Relaxed structures from a DFT study of SiCl2 adsorbed on bare Ge(100), with buckled dimers (p(2×2))

They can include metastable forms and reference structures, such as a clean host or a free molecule. Learned potentials proposed many of the starting structures, and made any amorphous part.

A slab (Cl2Ge56H16Si), relaxed in r2SCAN+rVV10 with the first 32 atoms held:
75
Lattice="11.3135 0 0 0 11.3135 0 0 0 31" pbc="T T F"
H 3.683 0.842 5.007
H 9.322 0.855 5
H 4.815 1.974 5.007
H 10.459 1.992 5
H 0.855 3.665 5
H 6.498 3.683 5.007
H 1.992 4.802 5
H 7.63 4.815 5.007
H 3.665 6.511 5
H 9.34 6.498 5.007
H 4.802 7.649 5
H 10.472 7.63 5.007
H 0.842 9.34 5.007
H 6.511 9.322 5
H 1.974 10.472 5.007
H 7.649 10.459 5
Ge 2.828 0 5.938
Ge 8.485 0 5.938
Ge 0 2.828 5.938
Ge 5.657 2.828 5.938
Ge 2.828 5.657 5.938
Ge 8.485 5.657 5.938
Ge 0 8.485 5.938
Ge 5.657 8.485 5.938
Ge 1.414 1.414 7.353
Ge 7.071 1.414 7.353
Ge 4.243 4.243 7.353
Ge 9.899 4.243 7.353
Ge 1.414 7.071 7.353
Ge 7.071 7.071 7.353
Ge 4.243 9.899 7.353
Ge 9.899 9.899 7.353
Ge 8.55 2.784 8.748
Ge 5.676 11.262 8.749
Ge 0 0.014 8.765
Ge 2.779 2.872 8.754
Ge 5.649 5.671 8.76
Ge 11.291 5.664 8.772
Ge 2.868 8.47 8.765
Ge 8.443 8.518 8.77
Ge 4.229 1.402 10.024
Ge 7.149 4.252 10.051
Ge 9.847 7.094 10.142
Ge 1.442 9.907 10.12
Ge 1.367 4.265 10.243
Ge 4.259 7.079 10.246
Ge 9.928 1.387 10.265
Ge 7.041 9.881 10.284
Ge 5.727 2.77 11.3
Ge 2.829 0.085 11.518
Ge 0.015 8.493 11.494
Ge 2.791 5.693 11.648
Ge 8.412 5.695 11.563
Ge 11.265 2.878 11.736
Ge 8.488 11.293 11.7
Ge 5.652 8.443 11.785
Ge 4.365 4.158 12.691
Ge 7.132 1.585 12.984
Ge 1.458 1.459 13.123
Ge 9.671 4.197 13.106
Ge 1.417 7.196 13.082
Ge 9.826 9.722 13.072
Ge 4.043 9.844 13.072
Ge 7.111 6.997 13.227
Ge 5.07 0.607 13.788
Ge 10.572 6.326 13.85
Ge 0.644 10.579 13.895
Ge 3.473 2.465 14.234
Ge 6.096 4.902 14.262
Ge 7.99 3.194 14.715
Ge 8.906 8.016 14.703
Ge 2.357 8.906 14.697
Si 4.361 4.13 15.831
Cl 2.811 5.482 16.122
Cl 4.925 3.44 17.691

A slab (Cl2Ge56H16Si), relaxed in r2SCAN+rVV10 with the first 32 atoms held:
75
Lattice="11.3135 0 0 0 11.3135 0 0 0 31" pbc="T T F"
H 3.683 0.842 5.007
H 9.322 0.855 5
H 4.815 1.974 5.007
H 10.459 1.992 5
H 0.855 3.665 5
H 6.498 3.683 5.007
H 1.992 4.802 5
H 7.63 4.815 5.007
H 3.665 6.511 5
H 9.34 6.498 5.007
H 4.802 7.649 5
H 10.472 7.63 5.007
H 0.842 9.34 5.007
H 6.511 9.322 5
H 1.974 10.472 5.007
H 7.649 10.459 5
Ge 2.828 0 5.938
Ge 8.485 0 5.938
Ge 0 2.828 5.938
Ge 5.657 2.828 5.938
Ge 2.828 5.657 5.938
Ge 8.485 5.657 5.938
Ge 0 8.485 5.938
Ge 5.657 8.485 5.938
Ge 1.414 1.414 7.353
Ge 7.071 1.414 7.353
Ge 4.243 4.243 7.353
Ge 9.899 4.243 7.353
Ge 1.414 7.071 7.353
Ge 7.071 7.071 7.353
Ge 4.243 9.899 7.353
Ge 9.899 9.899 7.353
Ge 11.306 0.012 8.754
Ge 8.523 2.79 8.755
Ge 2.781 2.876 8.765
Ge 0.011 5.646 8.769
Ge 5.644 5.665 8.754
Ge 2.868 8.447 8.754
Ge 8.459 8.511 8.764
Ge 5.665 11.305 8.765
Ge 4.217 1.44 10.087
Ge 7.085 4.223 10.075
Ge 9.888 7.082 10.111
Ge 1.434 9.885 10.074
Ge 9.927 1.406 10.247
Ge 4.25 7.043 10.248
Ge 7.063 9.907 10.249
Ge 1.394 4.263 10.281
Ge 5.662 2.828 11.468
Ge 8.503 5.61 11.466
Ge 0.048 8.466 11.466
Ge 2.829 11.308 11.467
Ge 8.482 0.017 11.688
Ge 11.304 2.824 11.738
Ge 2.833 5.667 11.739
Ge 5.64 8.488 11.689
Ge 7.118 6.991 12.997
Ge 9.981 9.854 12.993
Ge 1.583 1.454 13.068
Ge 7.106 1.558 13.052
Ge 4.204 4.075 13.068
Ge 9.731 4.212 13.064
Ge 1.443 7.238 13.067
Ge 4.098 9.864 13.052
Ge 4.967 0.688 13.831
Ge 6.352 4.861 13.9
Ge 0.796 10.62 13.898
Ge 10.87 6.098 14.144
Ge 9.02 7.954 14.179
Ge 3.28 2.378 14.681
Ge 8.085 3.204 14.693
Ge 2.451 8.886 14.694
Si 9.951 7.015 16.121
Cl 8.709 5.881 17.3
Cl 11.095 8.248 17.301
